Relaxed structures from a DFT study of these cases:
- Ag (Fm-3m)
- pseudomorphic Ag on bare TaC(100)

They can include metastable forms and reference structures, such as a clean host or a free molecule. Learned potentials proposed many of the starting structures, and made any amorphous part.

A clean slab (8 C and 8 Ta atoms), relaxed in r2SCAN+rVV10 with the first 4 atoms held:
16
Lattice="2.6203 -1.7468 0 1.7468 2.6203 0 0 0 37.6" pbc="T T F"
Ta 0 0 2
C 2.184 0.437 2
C 0 0 4.227
Ta 2.184 0.437 4.227
Ta 0 0 6.47
C 2.184 0.437 6.451
C 0 0 8.664
Ta 2.184 0.437 8.703
Ta 0 0 10.878
C 2.184 0.437 10.932
C 0 0 13.122
Ta 2.184 0.437 13.157
Ta 0 0 15.335
C 2.184 0.437 15.381
Ta 2.184 0.437 17.46
C 0 0 17.655

Whole layers (1 Ag, 8 C and 8 Ta atoms), relaxed in r2SCAN+rVV10 with the first 4 atoms held:
17
Lattice="2.6203 -1.7468 0 1.7468 2.6203 0 0 0 37.6" pbc="T T F"
Ta 0 0 2
C 2.184 0.437 2
C 0 0 4.227
Ta 2.184 0.437 4.227
Ta 0 0 6.467
C 2.184 0.437 6.452
C 0 0 8.663
Ta 2.184 0.437 8.705
Ta 0 0 10.883
C 2.184 0.437 10.932
C 0 0 13.125
Ta 2.184 0.437 13.153
Ta 0 0 15.351
C 2.184 0.437 15.393
Ta 2.184 0.437 17.523
C 0 0 17.617
Ag 2.184 0.437 20.374

Whole layers (1 Ag, 8 C and 8 Ta atoms), relaxed in r2SCAN+rVV10 with the first 4 atoms held:
17
Lattice="2.6203 -1.7468 0 1.7468 2.6203 0 0 0 37.6" pbc="T T F"
Ta 0 0 2
C 2.184 0.437 2
C 0 0 4.227
Ta 2.184 0.437 4.227
Ta 0.001 0 6.463
C 2.184 0.436 6.452
C 0.001 -0.001 8.661
Ta 2.185 0.436 8.706
Ta 0.001 -0.001 10.882
C 2.185 0.436 10.927
C 0.002 -0.001 13.126
Ta 2.185 0.436 13.136
Ta 0.002 -0.001 15.341
C 2.186 0.435 15.382
Ta 2.186 0.435 17.506
C 0.002 -0.002 17.594
Ag 0.003 -0.002 19.86

A clean slab (8 C and 8 Ta atoms), relaxed in PBEsol with the first 4 atoms held:
16
Lattice="2.6203 -1.7468 0 1.7468 2.6203 0 0 0 37.6" pbc="T T F"
Ta 0 0 2
C 2.184 0.437 2
C 0 0 4.227
Ta 2.184 0.437 4.227
C 2.184 0.437 6.439
Ta 0 0 6.453
C 0 0 8.644
Ta 2.184 0.437 8.679
Ta 0 0 10.852
C 2.184 0.437 10.898
C 0 0 13.085
Ta 2.184 0.437 13.113
Ta 0 0 15.288
C 2.184 0.437 15.329
Ta 2.184 0.437 17.404
C 0 0 17.593

Whole layers (1 Ag, 8 C and 8 Ta atoms), relaxed in PBEsol with the first 4 atoms held:
17
Lattice="2.6203 -1.7468 0 1.7468 2.6203 0 0 0 37.6" pbc="T T F"
Ta 0 0 2
C 2.184 0.437 2
C 0 0 4.227
Ta 2.184 0.437 4.227
Ta 0 0 6.446
C 2.184 0.437 6.439
C 0 0 8.64
Ta 2.184 0.437 8.679
Ta 0 0 10.854
C 2.184 0.437 10.891
C 0 0 13.085
Ta 2.184 0.437 13.09
Ta 0 0 15.289
C 2.184 0.437 15.326
Ta 2.184 0.437 17.446
C 0 0 17.525
Ag 0 0 19.727

A clean slab (8 C and 8 Ta atoms), relaxed in rev-vdW-DF2 with the first 4 atoms held:
16
Lattice="2.6203 -1.7468 0 1.7468 2.6203 0 0 0 37.6" pbc="T T F"
Ta 0 0 2
C 2.184 0.437 2
C 0 0 4.227
Ta 2.184 0.437 4.227
Ta 0 0 6.473
C 2.184 0.437 6.458
C 0 0 8.677
Ta 2.184 0.437 8.715
Ta 0 0 10.899
C 2.184 0.437 10.951
C 0 0 13.149
Ta 2.184 0.437 13.181
Ta 0 0 15.367
C 2.184 0.437 15.414
Ta 2.184 0.437 17.502
C 0 0 17.693

Whole layers (1 Ag, 8 C and 8 Ta atoms), relaxed in rev-vdW-DF2 with the first 4 atoms held:
17
Lattice="2.6203 -1.7468 0 1.7468 2.6203 0 0 0 37.6" pbc="T T F"
Ta 0 0 2
C 2.184 0.437 2
C 0 0 4.227
Ta 2.184 0.437 4.227
Ta 0 0 6.466
C 2.184 0.437 6.46
C 0 0 8.674
Ta 2.184 0.437 8.718
Ta 0 0 10.904
C 2.184 0.437 10.945
C 0 0 13.152
Ta 2.184 0.437 13.162
Ta 0 0 15.374
C 2.184 0.437 15.413
Ta 2.184 0.437 17.546
C 0 0 17.634
Ag 0 0 19.905

A clean slab (8 C and 8 Ta atoms), relaxed in RPBE with the first 4 atoms held:
16
Lattice="2.6203 -1.7468 0 1.7468 2.6203 0 0 0 37.6" pbc="T T F"
Ta 0 0 2
C 2.184 0.437 2
C 0 0 4.227
Ta 2.184 0.437 4.227
Ta 0 0 6.498
C 2.184 0.437 6.485
C 0 0 8.722
Ta 2.184 0.437 8.765
Ta 0 0 10.965
C 2.184 0.437 11.022
C 0 0 13.24
Ta 2.184 0.437 13.275
Ta 0 0 15.481
C 2.184 0.437 15.526
Ta 2.184 0.437 17.631
C 0 0 17.844

Whole layers (1 Ag, 8 C and 8 Ta atoms), relaxed in RPBE with the first 4 atoms held:
17
Lattice="2.6203 -1.7468 0 1.7468 2.6203 0 0 0 37.6" pbc="T T F"
Ta 0 0 2
C 2.184 0.437 2
C 0 0 4.227
Ta 2.184 0.437 4.227
Ta 0 0 6.492
C 2.184 0.437 6.486
C 0 0 8.719
Ta 2.184 0.437 8.768
Ta 0 0 10.97
C 2.184 0.437 11.017
C 0 0 13.242
Ta 2.184 0.437 13.256
Ta 0 0 15.487
C 2.184 0.437 15.526
Ta 2.184 0.437 17.677
C 0 0 17.78
Ag 0 0 20.135

Whole layers (2 Ag, 8 C and 8 Ta atoms), relaxed in r2SCAN+rVV10 with the first 4 atoms held:
18
Lattice="2.6203 -1.7468 0 1.7468 2.6203 0 0 0 37.6" pbc="T T F"
Ta 0 0 2
C 2.184 0.437 2
C 0 0 4.227
Ta 2.184 0.437 4.227
Ta 2.62 -1.746 6.465
C 2.183 0.437 6.453
C 2.619 -1.746 8.663
Ta 2.182 0.438 8.705
Ta 2.618 -1.746 10.88
C 2.182 0.438 10.929
C 2.617 -1.745 13.13
Ta 2.181 0.439 13.145
Ta 2.617 -1.744 15.341
C 2.18 0.439 15.373
Ta 2.179 0.44 17.483
C 2.616 -1.744 17.671
Ag 3.485 -0.431 20.023
Ag 1.3 -0.867 21.705

Whole layers (2 Ag, 8 C and 8 Ta atoms), relaxed in PBEsol with the first 4 atoms held:
18
Lattice="2.6203 -1.7468 0 1.7468 2.6203 0 0 0 37.6" pbc="T T F"
Ta 0 0 2
C 2.184 0.437 2
C 0 0 4.227
Ta 2.184 0.437 4.227
Ta 0 0 6.444
C 2.184 0.437 6.442
C 0 0 8.641
Ta 2.184 0.437 8.68
Ta 0 0 10.855
C 2.184 0.437 10.889
C 0 0 13.086
Ta 2.184 0.437 13.086
Ta 0 0 15.289
C 2.184 0.437 15.326
Ta 2.184 0.437 17.431
C 0 0 17.527
Ag 0 0 19.723
Ag 2.184 0.437 21.363

Whole layers (2 Ag, 8 C and 8 Ta atoms), relaxed in rev-vdW-DF2 with the first 4 atoms held:
18
Lattice="2.6203 -1.7468 0 1.7468 2.6203 0 0 0 37.6" pbc="T T F"
Ta 0 0 2
C 2.184 0.437 2
C 0 0 4.227
Ta 2.184 0.437 4.227
Ta 0 0 6.464
C 2.184 0.437 6.462
C 0 0 8.675
Ta 2.184 0.437 8.718
Ta 0 0 10.904
C 2.184 0.437 10.944
C 0 0 13.154
Ta 2.184 0.437 13.156
Ta 0 0 15.373
C 2.184 0.437 15.411
Ta 2.184 0.437 17.529
C 0 0 17.64
Ag 0 0 19.886
Ag 2.184 0.437 21.606

Whole layers (2 Ag, 8 C and 8 Ta atoms), relaxed in RPBE with the first 4 atoms held:
18
Lattice="2.6203 -1.7468 0 1.7468 2.6203 0 0 0 37.6" pbc="T T F"
Ta 0 0 2
C 2.184 0.437 2
C 0 0 4.227
Ta 2.184 0.437 4.227
Ta 0 0 6.49
C 2.184 0.437 6.488
C 0 0 8.721
Ta 2.184 0.437 8.768
Ta 0 0 10.969
C 2.184 0.437 11.016
C 0 0 13.244
Ta 2.184 0.437 13.252
Ta 0 0 15.484
C 2.184 0.437 15.524
Ta 2.184 0.437 17.657
C 0 0 17.798
Ag 0 0 20.116
Ag 2.184 0.437 21.958

Whole layers (2 Ag, 8 C and 8 Ta atoms), relaxed in r2SCAN+rVV10 with the first 4 atoms held:
18
Lattice="2.6203 -1.7468 0 1.7468 2.6203 0 0 0 37.6" pbc="T T F"
Ta 0 0 2
C 2.184 0.437 2
C 0 0 4.227
Ta 2.184 0.437 4.227
Ta 0 0 6.46
C 2.184 0.437 6.454
C 0 0 8.661
Ta 2.184 0.437 8.706
Ta 0 0 10.882
C 2.184 0.437 10.925
C 0 0 13.126
Ta 2.184 0.437 13.13
Ta 0 0 15.338
C 2.184 0.437 15.378
Ta 2.184 0.437 17.483
C 0 0 17.602
Ag 0 0 19.849
Ag 2.184 0.437 21.515

Whole layers (3 Ag, 8 C and 8 Ta atoms), relaxed in PBEsol with the first 4 atoms held:
19
Lattice="2.6203 -1.7468 0 1.7468 2.6203 0 0 0 37.6" pbc="T T F"
Ta 0 0 2
C 2.184 0.437 2
C 0 0 4.227
Ta 2.184 0.437 4.227
Ta 0 0 6.441
C 2.184 0.437 6.44
C 0 0.001 8.637
Ta 2.184 0.437 8.678
Ta 0.001 0.001 10.854
C 2.184 0.438 10.884
C 0.001 0.001 13.083
Ta 2.184 0.438 13.077
Ta 0.001 0.002 15.287
C 2.184 0.438 15.319
Ta 2.185 0.438 17.437
C 0.001 0.002 17.508
Ag 2.623 -1.743 19.701
Ag 2.186 0.441 21.429
Ag 2.623 -1.742 23.095

Whole layers (3 Ag, 8 C and 8 Ta atoms), relaxed in rev-vdW-DF2 with the first 4 atoms held:
19
Lattice="2.6203 -1.7468 0 1.7468 2.6203 0 0 0 37.6" pbc="T T F"
Ta 0 0 2
C 2.184 0.437 2
C 0 0 4.227
Ta 2.184 0.437 4.227
Ta 0 0 6.461
C 2.184 0.437 6.46
C 0 0 8.671
Ta 2.184 0.437 8.716
Ta 0 0.001 10.904
C 2.184 0.437 10.939
Ta 2.184 0.437 13.149
C 0 0.001 13.151
Ta 0.001 0.001 15.371
C 2.184 0.437 15.406
Ta 2.184 0.438 17.535
C 0.001 0.001 17.619
Ag 0.002 0.004 19.864
Ag 2.186 0.441 21.655
Ag 0.003 0.004 23.41

Whole layers (3 Ag, 8 C and 8 Ta atoms), relaxed in RPBE with the first 4 atoms held:
19
Lattice="2.6203 -1.7468 0 1.7468 2.6203 0 0 0 37.6" pbc="T T F"
Ta 0 0 2
C 2.184 0.437 2
C 0 0 4.227
Ta 2.184 0.437 4.227
Ta 0 0 6.488
C 2.184 0.437 6.487
C 0 0 8.717
Ta 2.184 0.437 8.766
Ta 0 0 10.968
C 2.184 0.437 11.012
C 0 0.001 13.24
Ta 2.184 0.437 13.245
Ta 0 0.001 15.483
C 2.184 0.437 15.519
Ta 2.184 0.438 17.659
C 0 0.001 17.776
Ag 2.622 -1.741 20.091
Ag 2.185 0.443 22.011
Ag 2.622 -1.74 23.895

Whole layers (3 Ag, 8 C and 8 Ta atoms), relaxed in r2SCAN+rVV10 with the first 4 atoms held:
19
Lattice="2.6203 -1.7468 0 1.7468 2.6203 0 0 0 37.6" pbc="T T F"
Ta 0 0 2
C 2.184 0.437 2
C 0 0 4.227
Ta 2.184 0.437 4.227
Ta 0 0 6.457
C 2.184 0.437 6.453
C 0 0 8.658
Ta 2.183 0.437 8.705
Ta 0 0 10.882
C 2.183 0.437 10.921
C 0 0 13.124
Ta 2.183 0.437 13.122
Ta 0 0 15.339
C 2.183 0.437 15.374
Ta 2.183 0.437 17.494
C 0 0 17.581
Ag 0 0 19.827
Ag 2.183 0.437 21.576
Ag 0 0 23.284
